Relaxed structures: SnSe2 on PtTeSe

In the stack, the two sheets are strained by up to about 3% to share a cell.

The stack (Pt7Se21Sn7Te7), relaxed in r2SCAN+rVV10:
42
Lattice="10.1227 0 0 5.0614 8.7665 0 0 0 23.2856" pbc="T T F"
Te 2.168 0.42 6.997
Te 8.675 1.667 6.996
Te 5.063 2.923 6.993
Te 11.57 4.175 6.996
Te 7.954 5.426 6.997
Te 4.34 6.678 6.998
Te 10.843 7.933 6.995
Pt 6.506 1.253 8.419
Pt 2.894 2.505 8.419
Pt 9.4 3.754 8.417
Pt 5.785 5.01 8.42
Pt 12.292 6.264 8.418
Pt 8.674 7.515 8.419
Pt 5.062 8.766 8.422
Se 4.337 0.837 9.737
Se 10.856 2.086 9.729
Se 7.231 3.332 9.734
Se 3.62 4.599 9.729
Se 10.117 5.842 9.715
Se 6.505 7.093 9.737
Se 13.009 8.356 9.734
Se 6.098 1.006 13.12
Se 9.699 2.26 13.128
Se 3.198 3.501 13.128
Se 6.816 4.767 13.123
Se 10.439 6.018 13.142
Se 14.054 7.26 13.123
Se 7.541 8.522 13.122
Sn 0.311 0.169 14.708
Sn 3.925 1.42 14.704
Sn 7.541 2.674 14.704
Sn 11.157 3.926 14.71
Sn 4.649 5.182 14.705
Sn 8.259 6.433 14.708
Sn 11.881 7.686 14.707
Se 8.264 0.584 16.285
Se 1.753 1.838 16.286
Se 5.372 3.093 16.283
Se 8.986 4.345 16.285
Se 12.605 5.596 16.286
Se 6.095 6.852 16.287
Se 9.708 8.103 16.285
